Relaxed structures from a DFT study of interstitial C next to interstitial H in SiC (P63mc)

They can include metastable forms and reference structures, such as a clean host or a free molecule. Learned potentials proposed many of the starting structures, and made any amorphous part.

A periodic cell (C201HSi200, charge +1), relaxed in HSE06:
402
Lattice="15.3642 0 0 -7.6821 13.3058 0 0 0 20.1129" pbc="T T T"
Si 12.29 0 -0.001
Si -1.538 2.662 0.001
Si 10.754 2.661 -0.001
Si -3.073 5.322 0.001
Si -0.002 5.322 -0.001
Si 3.07 5.322 -0.001
Si 6.143 5.322 -0.001
Si 9.218 5.322 -0.001
Si 1.534 7.982 -0.001
Si 4.607 7.983 0.002
Si 7.68 7.983 0
Si 3.071 10.643 -0.001
Si 6.143 10.644 0
C 3.057 0 1.867
C 12.286 -0.001 1.885
C 15.356 -0.001 1.882
C 1.53 2.66 1.883
C 4.601 2.661 1.877
C 7.678 2.659 1.879
C 10.751 2.659 1.885
C 13.823 2.66 1.887
C -0.004 5.32 1.886
C 3.068 5.32 1.886
C 6.14 5.32 1.884
C 9.215 5.319 1.885
C 12.288 5.319 1.887
C -1.541 7.979 1.883
C 1.532 7.981 1.886
C 4.605 7.981 1.888
C 7.677 7.98 1.885
C 10.75 7.978 1.882
C -3.081 10.632 1.867
C -0.005 10.638 1.877
C 3.068 10.641 1.884
C 6.14 10.642 1.885
C 9.211 10.641 1.879
C -1.547 13.3 1.873
C 1.532 13.303 1.879
Si -0.005 1.772 2.512
Si 3.066 1.771 2.504
Si 6.136 1.773 2.492
Si 9.215 1.772 2.504
Si 12.287 1.773 2.514
Si -1.54 4.434 2.514
Si 1.532 4.433 2.512
Si 4.604 4.433 2.51
Si 7.677 4.435 2.506
Si 10.751 4.432 2.514
Si -3.078 7.093 2.512
Si -0.004 7.094 2.512
Si 3.068 7.094 2.514
Si 6.141 7.094 2.514
Si 9.213 7.093 2.51
Si -4.619 9.751 2.503
Si -1.543 9.754 2.504
Si 1.531 9.754 2.51
Si 4.604 9.755 2.514
Si 7.675 9.754 2.51
Si -6.157 12.415 2.503
Si -3.097 12.405 2.474
Si -0.006 12.411 2.492
Si 3.069 12.415 2.506
Si 6.14 12.416 2.51
C -3.121 12.391 4.346
C -0.007 1.771 4.405
C 3.065 1.768 4.4
C 6.132 1.767 4.381
C 9.212 1.771 4.399
C 12.284 1.772 4.409
C -1.541 4.433 4.408
C 1.532 4.432 4.405
C 4.604 4.431 4.405
C 7.675 4.435 4.399
C 10.749 4.431 4.409
C -3.079 7.093 4.405
C -0.005 7.094 4.405
C 3.067 7.094 4.407
C 6.139 7.092 4.408
C 9.21 7.091 4.402
C -4.626 9.745 4.394
C -1.546 9.754 4.4
C 1.53 9.755 4.405
C 4.601 9.754 4.408
C 7.671 9.752 4.402
C -6.165 12.411 4.394
C -0.014 12.411 4.381
C 3.068 12.413 4.399
C 6.136 12.415 4.402
Si -1.596 13.272 4.922
Si 1.53 2.658 5.023
Si 4.601 2.656 5.016
Si 7.67 2.662 4.995
Si 10.748 2.657 5.029
Si 13.823 2.659 5.026
Si -0.004 5.32 5.025
Si 3.067 5.32 5.025
Si 6.139 5.319 5.026
Si 9.212 5.321 5.021
Si 12.287 5.32 5.026
Si -1.543 7.98 5.023
Si 1.531 7.981 5.025
Si 4.603 7.98 5.026
Si 7.675 7.979 5.024
Si 10.745 7.976 5.02
Si -3.094 10.632 5.003
Si -0.008 10.641 5.016
Si 3.066 10.641 5.026
Si 6.138 10.641 5.024
Si 9.206 10.638 5.017
Si -4.632 13.294 5.003
Si 1.531 13.295 4.995
Si 4.605 13.302 5.021
Si 7.671 13.301 5.02
C -1.65 13.241 6.763
C 7.662 2.646 6.893
C 1.533 2.658 6.911
C 4.604 2.654 6.913
C 10.747 2.657 6.928
C 13.825 2.66 6.915
C -0.001 5.322 6.913
C 3.071 5.32 6.913
C 6.143 5.315 6.919
C 9.21 5.322 6.908
C 12.288 5.321 6.915
C -1.541 7.982 6.911
C 1.533 7.984 6.913
C 4.605 7.982 6.915
C 7.676 7.98 6.912
C 10.744 7.976 6.907
C -3.101 10.624 6.892
C -0.009 10.644 6.913
C 3.065 10.647 6.919
C 6.139 10.641 6.912
C 9.205 10.637 6.906
C -4.641 13.292 6.892
C 1.514 13.297 6.893
C 4.604 13.3 6.908
C 7.67 13.301 6.907
Si 7.551 0.812 7.267
Si 1.52 0.883 7.532
Si 4.569 0.869 7.498
Si 10.761 0.877 7.54
Si 13.827 0.885 7.54
Si 0 3.549 7.541
Si 3.069 3.546 7.539
Si 6.143 3.54 7.541
Si 9.213 3.559 7.54
Si 12.294 3.55 7.545
Si -1.536 6.209 7.541
Si 1.535 6.209 7.541
Si 4.607 6.208 7.541
Si 7.679 6.211 7.542
Si 10.753 6.21 7.54
Si -3.085 8.859 7.532
Si -0.004 8.868 7.539
Si 3.07 8.87 7.541
Si 6.142 8.869 7.541
Si 9.212 8.866 7.538
Si -4.627 11.522 7.529
Si -1.572 11.506 7.498
Si 1.528 11.534 7.541
Si 4.609 11.529 7.542
Si 7.675 11.528 7.538
H 8.972 1.632 8.682
C 7.268 0.648 9.083
C 1.53 0.89 9.427
C 4.551 0.885 9.408
C 10.888 0.891 9.449
C 13.87 0.894 9.434
C 0.016 3.556 9.433
C 3.087 3.55 9.433
C 12.322 3.566 9.438
C 9.288 3.663 9.449
C -1.522 6.22 9.433
C 1.544 6.214 9.434
C 4.614 6.211 9.435
C 7.688 6.222 9.438
C 10.782 6.243 9.434
C -3.073 8.864 9.427
C 0.008 8.883 9.433
C 3.076 8.874 9.435
C 6.148 8.872 9.435
C 9.22 8.872 9.433
C -4.617 11.528 9.426
C -1.568 11.483 9.408
C 4.623 11.531 9.438
C 7.684 11.532 9.433
C 8.363 1.281 9.515
C 6.177 3.542 9.451
C 1.546 11.563 9.451
Si 0.016 -0.001 10.057
Si -1.513 2.668 10.058
Si 1.546 2.664 10.054
Si 4.616 2.658 10.058
Si 10.806 2.691 10.074
Si -3.055 5.34 10.058
Si 0.01 5.328 10.056
Si 3.077 5.325 10.057
Si 6.149 5.342 10.064
Si 9.255 5.402 10.071
Si -4.602 7.998 10.057
Si -1.53 7.991 10.054
Si 1.541 7.987 10.057
Si 4.614 7.987 10.058
Si 7.683 7.994 10.06
Si -3.097 10.616 10.05
Si 3.092 10.638 10.064
Si 6.155 10.641 10.06
Si 9.214 10.642 10.055
Si 0 10.652 10.058
Si -1.724 13.198 10.082
Si -4.647 13.3 10.05
Si 4.696 13.298 10.071
Si 7.77 2.91 10.202
Si 1.795 13.258 10.202
C 0.012 0.002 11.944
C 3.078 0.002 11.938
C 6.156 0.006 11.935
C -1.525 2.665 11.944
C 1.544 2.664 11.94
C 4.616 2.663 11.94
C -3.064 5.33 11.944
C 0.007 5.327 11.941
C 3.079 5.325 11.942
C -4.602 7.993 11.944
C -1.53 7.99 11.94
C 1.542 7.988 11.942
C 4.614 7.987 11.943
C 7.687 7.99 11.947
C -6.141 10.648 11.942
C -3.069 10.649 11.938
C 6.153 10.646 11.946
C 0.005 10.65 11.94
C 7.696 2.701 12.018
C 10.769 2.67 11.953
C 6.153 5.331 11.95
C 9.229 5.345 11.958
C 3.084 10.647 11.95
C 1.577 13.299 12.018
C 4.633 13.304 11.958
Si 0.01 1.776 12.574
Si 3.076 1.776 12.572
Si 6.145 1.787 12.579
Si 9.244 1.789 12.605
Si 12.31 1.777 12.583
Si -1.528 4.441 12.574
Si 1.542 4.439 12.572
Si 4.614 4.442 12.575
Si 7.69 4.481 12.622
Si 10.766 4.45 12.583
Si -3.066 7.104 12.574
Si 0.005 7.1 12.572
Si 3.077 7.1 12.574
Si 6.149 7.107 12.579
Si 9.227 7.115 12.585
Si -4.606 9.763 12.576
Si -1.533 9.76 12.572
Si 1.544 9.759 12.575
Si 4.62 9.756 12.579
Si 7.688 9.761 12.577
Si -6.14 12.419 12.576
Si -3.077 12.417 12.582
Si 0.01 12.413 12.579
Si 3.116 12.404 12.622
Si 6.166 12.417 12.585
C 0.006 1.776 14.464
C 3.078 1.777 14.461
C 6.152 1.776 14.464
C 9.229 1.781 14.482
C 12.299 1.776 14.471
C -1.532 4.438 14.464
C 1.541 4.438 14.462
C 4.615 4.438 14.464
C 10.76 4.441 14.471
C 7.688 4.452 14.493
C -3.068 7.101 14.464
C 0.004 7.1 14.462
C 3.077 7.099 14.463
C 6.149 7.102 14.468
C 9.224 7.106 14.472
C -4.604 9.763 14.464
C -1.532 9.762 14.461
C 1.542 9.762 14.464
C 4.615 9.759 14.468
C 7.687 9.761 14.466
C -6.139 12.421 14.464
C -3.068 12.422 14.464
C 0.005 12.424 14.464
C 3.09 12.416 14.493
C 6.156 12.419 14.472
Si 0.008 0.003 15.089
Si 3.076 0.004 15.086
Si 6.151 0.003 15.089
Si 9.227 0.002 15.095
Si 12.306 0.003 15.101
Si -1.529 2.665 15.089
Si 1.541 2.665 15.085
Si 4.612 2.665 15.087
Si 7.687 2.668 15.095
Si 10.766 2.668 15.097
Si -3.066 5.328 15.089
Si 0.005 5.325 15.085
Si 3.076 5.325 15.086
Si 6.145 5.332 15.098
Si 9.228 5.334 15.101
Si -4.603 7.989 15.089
Si -1.532 7.986 15.085
Si 1.54 7.985 15.086
Si 4.612 7.986 15.09
Si 7.685 7.989 15.092
Si -6.142 10.647 15.088
Si -3.069 10.646 15.086
Si 0.004 10.646 15.087
Si 3.08 10.64 15.098
Si 6.152 10.645 15.092
C 0.002 0.002 16.972
C 3.074 0.002 16.968
C 6.148 0.002 16.97
C 9.221 0.001 16.975
C 12.297 0.002 16.98
C -1.533 2.663 16.972
C 1.538 2.663 16.968
C 4.611 2.663 16.969
C 7.684 2.664 16.975
C 10.759 2.664 16.977
C -3.07 5.325 16.972
C 0.002 5.324 16.97
C 3.074 5.324 16.97
C 6.145 5.326 16.978
C 9.223 5.326 16.98
C -4.607 7.985 16.972
C -1.534 7.985 16.968
C 1.538 7.984 16.97
C 4.61 7.984 16.974
C 7.683 7.985 16.974
C -6.145 10.646 16.971
C -3.071 10.646 16.968
C 0.002 10.646 16.969
C 3.075 10.643 16.978
C 6.147 10.645 16.974
Si 1.537 0.89 17.597
Si 4.61 0.889 17.597
Si 7.684 0.888 17.601
Si 10.758 0.889 17.603
Si 13.832 0.89 17.604
Si 0.002 3.55 17.6
Si 3.073 3.55 17.598
Si 6.146 3.551 17.602
Si 9.222 3.551 17.603
Si 12.296 3.551 17.603
Si -1.534 6.211 17.6
Si 1.537 6.21 17.6
Si 4.608 6.211 17.604
Si 7.683 6.212 17.605
Si 10.759 6.212 17.604
Si -3.071 8.87 17.597
Si 0.002 8.87 17.598
Si 3.074 8.869 17.604
Si 6.146 8.871 17.603
Si 9.22 8.871 17.601
Si -4.609 11.532 17.596
Si -1.535 11.532 17.597
Si 1.538 11.531 17.602
Si 4.612 11.532 17.605
Si 7.683 11.533 17.601
C 1.531 0.889 19.485
C 4.606 0.887 19.485
C 7.68 0.886 19.489
C 10.754 0.887 19.492
C 13.826 0.888 19.493
C -0.002 3.549 19.491
C 3.07 3.549 19.488
C 6.143 3.548 19.491
C 9.218 3.548 19.492
C 12.291 3.548 19.493
C -1.537 6.208 19.491
C 1.535 6.209 19.491
C 4.606 6.209 19.494
C 7.681 6.209 19.494
C 10.755 6.208 19.493
C -3.074 8.866 19.485
C -0.001 8.868 19.488
C 3.071 8.869 19.494
C 6.143 8.87 19.493
C 9.217 8.869 19.49
C -4.612 11.53 19.485
C -1.538 11.529 19.485
C 1.535 11.53 19.491
C 4.607 11.531 19.494
C 7.679 11.532 19.49
Si 3.066 0.001 20.1
Si 9.217 -0.001 20.107
Si 15.361 0 20.109
Si 1.533 2.661 20.109
Si 4.605 2.661 20.106
Si 7.68 2.661 20.107
Si -1.538 7.981 20.109
Si 10.753 7.981 20.109
Si -3.076 10.638 20.1
Si -0.003 10.641 20.106
Si 9.215 10.643 20.107
Si -1.541 13.304 20.102

A periodic cell (C201HSi200, net moment 1 μB), relaxed in HSE06:
402
Lattice="15.3642 0 0 -7.6821 13.3058 0 0 0 20.1129" pbc="T T T"
Si 12.29 0.001 0
Si -1.537 2.662 0.001
Si 10.755 2.661 -0.001
Si -3.073 5.322 0.001
Si -0.001 5.322 0
Si 3.071 5.322 0
Si 6.143 5.321 0
Si 9.218 5.321 0
Si 1.534 7.982 0
Si 4.607 7.982 0.003
Si 7.68 7.982 0.001
Si 3.07 10.643 0
Si 6.143 10.644 0.001
C 3.058 0 1.866
C 12.287 0 1.884
C 15.356 -0.001 1.882
C 1.531 2.66 1.883
C 4.602 2.66 1.877
C 7.678 2.659 1.878
C 10.752 2.66 1.884
C 13.824 2.66 1.887
C -0.003 5.321 1.886
C 3.069 5.32 1.886
C 6.14 5.32 1.884
C 9.216 5.319 1.884
C 12.288 5.32 1.887
C -1.54 7.98 1.883
C 1.532 7.981 1.886
C 4.605 7.981 1.888
C 7.677 7.98 1.885
C 10.75 7.978 1.882
C -3.081 10.632 1.866
C -0.005 10.639 1.877
C 3.068 10.642 1.884
C 6.14 10.642 1.885
C 9.211 10.641 1.879
C -1.547 13.3 1.873
C 1.533 13.304 1.878
Si -0.005 1.772 2.513
Si 3.067 1.77 2.507
Si 6.138 1.773 2.497
Si 9.215 1.772 2.508
Si 12.287 1.773 2.516
Si -1.54 4.434 2.516
Si 1.533 4.433 2.515
Si 4.605 4.432 2.513
Si 7.677 4.434 2.509
Si 10.752 4.432 2.516
Si -3.077 7.094 2.513
Si -0.004 7.095 2.515
Si 3.068 7.094 2.516
Si 6.14 7.093 2.516
Si 9.213 7.093 2.512
Si -4.618 9.751 2.504
Si -1.543 9.755 2.507
Si 1.531 9.756 2.513
Si 4.603 9.755 2.516
Si 7.675 9.754 2.512
Si -6.156 12.415 2.504
Si -3.097 12.405 2.476
Si -0.005 12.413 2.497
Si 3.069 12.416 2.509
Si 6.139 12.416 2.512
C -3.122 12.391 4.343
C -0.006 1.771 4.405
C 3.066 1.767 4.401
C 6.134 1.767 4.382
C 9.215 1.772 4.398
C 12.286 1.773 4.409
C -1.54 4.433 4.408
C 1.532 4.432 4.406
C 4.604 4.43 4.406
C 7.676 4.434 4.398
C 10.751 4.432 4.409
C -3.079 7.094 4.405
C -0.005 7.095 4.406
C 3.067 7.093 4.408
C 6.138 7.09 4.409
C 9.21 7.091 4.402
C -4.626 9.745 4.393
C -1.546 9.756 4.401
C 1.529 9.757 4.406
C 4.6 9.754 4.409
C 7.67 9.751 4.403
C -6.165 12.411 4.393
C -0.012 12.413 4.382
C 3.069 12.414 4.398
C 6.136 12.414 4.402
Si -1.595 13.272 4.93
Si 1.532 2.657 5.026
Si 4.605 2.653 5.023
Si 7.674 2.661 5.006
Si 10.748 2.658 5.034
Si 13.824 2.659 5.029
Si -0.003 5.321 5.028
Si 3.069 5.318 5.028
Si 6.141 5.316 5.031
Si 9.212 5.32 5.025
Si 12.287 5.321 5.029
Si -1.543 7.982 5.026
Si 1.531 7.983 5.028
Si 4.603 7.98 5.03
Si 7.674 7.978 5.026
Si 10.744 7.977 5.022
Si -3.095 10.633 5.008
Si -0.009 10.646 5.023
Si 3.064 10.644 5.031
Si 6.137 10.641 5.026
Si 9.206 10.637 5.019
Si -4.63 13.293 5.008
Si 1.532 13.299 5.006
Si 4.604 13.302 5.025
Si 7.671 13.3 5.022
C -1.658 13.236 6.758
C 9.201 0 6.89
C 7.673 2.647 6.89
C -1.536 2.66 6.916
C 1.535 2.657 6.913
C 4.607 2.651 6.916
C 10.753 2.66 6.928
C -3.074 5.323 6.916
C 0 5.323 6.914
C 3.072 5.319 6.915
C 6.145 5.31 6.921
C 9.213 5.322 6.909
C -1.541 7.984 6.913
C 1.533 7.985 6.915
C 4.604 7.981 6.917
C 7.674 7.979 6.913
C 10.743 7.976 6.907
C -3.103 10.623 6.893
C -0.01 10.649 6.916
C 6.137 10.641 6.913
C 9.202 10.636 6.906
C 3.062 10.65 6.921
C -4.644 13.291 6.893
C 4.606 13.301 6.909
C 7.67 13.299 6.907
Si 7.541 0.806 7.312
Si 1.52 0.88 7.535
Si 4.573 0.864 7.511
Si 10.76 0.881 7.55
Si 13.827 0.885 7.543
Si 0.003 3.549 7.542
Si 3.074 3.543 7.542
Si 6.155 3.526 7.549
Si 9.215 3.556 7.55
Si 12.296 3.551 7.548
Si -1.535 6.212 7.542
Si 1.537 6.21 7.543
Si 4.61 6.204 7.543
Si 7.68 6.207 7.544
Si 10.752 6.211 7.543
Si -3.087 8.86 7.535
Si -0.004 8.875 7.542
Si 3.068 8.874 7.543
Si 6.141 8.868 7.543
Si 9.21 8.865 7.54
Si -4.629 11.521 7.532
Si -1.575 11.513 7.511
Si 4.606 11.532 7.544
Si 7.673 11.528 7.54
Si 1.522 11.551 7.549
H 8.957 1.624 8.711
C 7.218 0.62 9.053
C 1.519 0.889 9.428
C 4.512 0.87 9.415
C 13.877 0.895 9.435
C 3.09 3.548 9.434
C 0.019 3.558 9.434
C 12.33 3.571 9.439
C -1.519 6.222 9.434
C 1.547 6.216 9.435
C 4.616 6.209 9.437
C 7.689 6.221 9.44
C 10.786 6.249 9.435
C -3.081 8.855 9.428
C 0.008 8.886 9.434
C 3.076 8.877 9.437
C 6.146 8.871 9.436
C 9.215 8.869 9.434
C -4.63 11.52 9.429
C -1.6 11.456 9.415
C 4.622 11.533 9.44
C 7.679 11.53 9.434
C 10.917 0.897 9.45
C 8.348 1.272 9.549
C 6.185 3.535 9.453
C 9.308 3.684 9.45
C 1.544 11.573 9.453
Si -1.726 13.196 10.046
Si 4.623 2.642 10.051
Si -1.51 2.668 10.057
Si 1.548 2.662 10.052
Si 10.808 2.692 10.067
Si -3.054 5.342 10.057
Si 0.012 5.33 10.055
Si 3.08 5.322 10.056
Si 6.154 5.329 10.062
Si 9.262 5.402 10.07
Si -4.604 7.996 10.058
Si -1.53 7.994 10.052
Si 1.54 7.991 10.056
Si 4.612 7.985 10.058
Si 7.68 7.989 10.059
Si -3.109 10.605 10.052
Si 3.083 10.649 10.062
Si 6.15 10.641 10.059
Si 9.208 10.639 10.055
Si -0.01 10.667 10.051
Si -7.669 13.304 10.058
Si -4.662 13.295 10.052
Si 4.7 13.304 10.07
Si 7.797 2.876 10.179
Si 1.78 13.298 10.179
C 0.011 0 11.946
C 6.153 0.004 11.921
C -1.524 2.665 11.944
C 1.545 2.663 11.94
C 4.617 2.66 11.938
C -3.063 5.332 11.944
C 0.008 5.327 11.942
C 3.08 5.324 11.942
C -4.604 7.993 11.946
C -1.531 7.991 11.94
C 1.541 7.989 11.942
C 4.613 7.986 11.944
C 7.685 7.989 11.948
C -6.145 10.645 11.945
C -3.076 10.645 11.941
C 6.152 10.645 11.948
C 0.003 10.652 11.938
C -4.611 13.303 11.941
C 7.699 2.708 12.018
C 10.772 2.671 11.952
C 6.153 5.331 11.951
C 9.23 5.348 11.96
C 3.083 10.647 11.951
C 1.585 13.297 12.018
C 4.637 13.303 11.96
Si 0.01 1.775 12.572
Si 3.079 1.774 12.568
Si 6.153 1.784 12.565
Si 9.241 1.788 12.597
Si 12.308 1.776 12.579
Si -1.528 4.441 12.572
Si 1.543 4.437 12.57
Si 4.616 4.437 12.571
Si 10.765 4.449 12.579
Si 7.692 4.475 12.616
Si -3.067 7.105 12.572
Si 0.005 7.102 12.57
Si 3.077 7.099 12.571
Si 6.148 7.104 12.576
Si 9.226 7.113 12.585
Si -4.609 9.762 12.577
Si -1.534 9.763 12.568
Si 1.541 9.763 12.571
Si 4.617 9.757 12.576
Si 7.685 9.76 12.577
Si -6.141 12.417 12.577
Si -3.073 12.419 12.573
Si 0.012 12.42 12.565
Si 3.112 12.408 12.616
Si 6.164 12.417 12.585
C 0.006 1.775 14.464
C 3.078 1.776 14.46
C 6.153 1.776 14.459
C 9.231 1.781 14.481
C 12.3 1.776 14.471
C -1.531 4.439 14.464
C 1.541 4.437 14.462
C 4.615 4.437 14.463
C 10.761 4.442 14.471
C 7.689 4.455 14.493
C -3.069 7.102 14.464
C 0.004 7.1 14.462
C 3.076 7.099 14.463
C 6.148 7.101 14.468
C 9.223 7.106 14.474
C -4.606 9.762 14.467
C -1.532 9.762 14.46
C 1.541 9.762 14.463
C 4.615 9.758 14.468
C 7.686 9.76 14.468
C -6.141 12.419 14.467
C -3.068 12.422 14.461
C 0.005 12.425 14.459
C 3.093 12.415 14.493
C 6.156 12.418 14.474
Si 0.007 0.002 15.089
Si 3.077 0.003 15.083
Si 6.152 0.004 15.083
Si 9.227 0.002 15.089
Si 12.306 0.003 15.099
Si -1.529 2.665 15.087
Si 1.542 2.664 15.083
Si 4.615 2.663 15.082
Si 7.688 2.668 15.089
Si 10.765 2.667 15.094
Si -3.066 5.328 15.087
Si 0.005 5.325 15.084
Si 3.077 5.324 15.084
Si 6.146 5.331 15.096
Si 9.228 5.334 15.099
Si -4.604 7.989 15.089
Si -1.532 7.987 15.083
Si 1.54 7.986 15.084
Si 4.612 7.985 15.088
Si 7.685 7.988 15.091
Si -6.143 10.646 15.088
Si -3.069 10.647 15.083
Si 0.004 10.649 15.082
Si 3.08 10.641 15.096
Si 6.151 10.645 15.091
C 0.002 0.002 16.973
C 3.075 0.001 16.968
C 6.148 0.002 16.967
C 9.221 0.001 16.973
C 12.297 0.002 16.98
C -1.533 2.664 16.972
C 1.539 2.663 16.968
C 4.612 2.663 16.967
C 7.684 2.664 16.973
C 10.76 2.664 16.977
C -3.069 5.325 16.972
C 0.003 5.324 16.97
C 3.075 5.324 16.97
C 6.145 5.326 16.978
C 9.223 5.327 16.98
C -4.607 7.985 16.973
C -1.534 7.985 16.968
C 1.539 7.985 16.97
C 4.61 7.984 16.974
C 7.682 7.985 16.975
C -6.145 10.645 16.972
C -3.071 10.646 16.968
C 0.002 10.646 16.967
C 3.075 10.642 16.978
C 6.147 10.645 16.975
Si 1.537 0.889 17.596
Si 4.611 0.889 17.595
Si 7.684 0.888 17.598
Si 10.758 0.889 17.602
Si 13.832 0.89 17.604
Si 3.074 3.55 17.597
Si 6.146 3.55 17.6
Si 0.003 3.55 17.599
Si 9.221 3.55 17.602
Si 12.296 3.551 17.603
Si -1.533 6.211 17.599
Si 1.538 6.211 17.599
Si 4.608 6.211 17.604
Si 7.683 6.211 17.604
Si 10.759 6.211 17.604
Si -3.07 8.871 17.596
Si 0.002 8.871 17.597
Si 3.074 8.869 17.604
Si 6.146 8.871 17.603
Si 9.22 8.871 17.601
Si -4.609 11.532 17.596
Si -1.535 11.533 17.595
Si 1.538 11.532 17.6
Si 4.611 11.532 17.604
Si 7.683 11.533 17.601
C 1.532 0.889 19.485
C 4.606 0.887 19.484
C 7.68 0.886 19.487
C 10.754 0.887 19.491
C 13.826 0.889 19.493
C -0.001 3.549 19.491
C 3.07 3.549 19.488
C 6.144 3.548 19.49
C 9.218 3.548 19.491
C 12.292 3.549 19.493
C -1.537 6.208 19.491
C 1.535 6.209 19.491
C 4.607 6.209 19.494
C 7.681 6.208 19.494
C 10.755 6.208 19.493
C -3.074 8.866 19.485
C -0.001 8.869 19.488
C 3.071 8.869 19.494
C 6.143 8.869 19.494
C 9.217 8.868 19.491
C -4.612 11.53 19.485
C -1.538 11.529 19.484
C 1.535 11.53 19.49
C 4.607 11.531 19.494
C 7.679 11.532 19.491
Si 3.066 0.001 20.1
Si 9.217 0 20.108
Si 15.361 0.001 20.11
Si 1.534 2.661 20.11
Si 4.605 2.661 20.107
Si 7.681 2.66 20.108
Si -1.538 7.982 20.11
Si 10.754 7.981 20.11
Si -3.076 10.639 20.1
Si -0.002 10.642 20.107
Si 9.215 10.643 20.108
Si -1.54 13.304 20.103
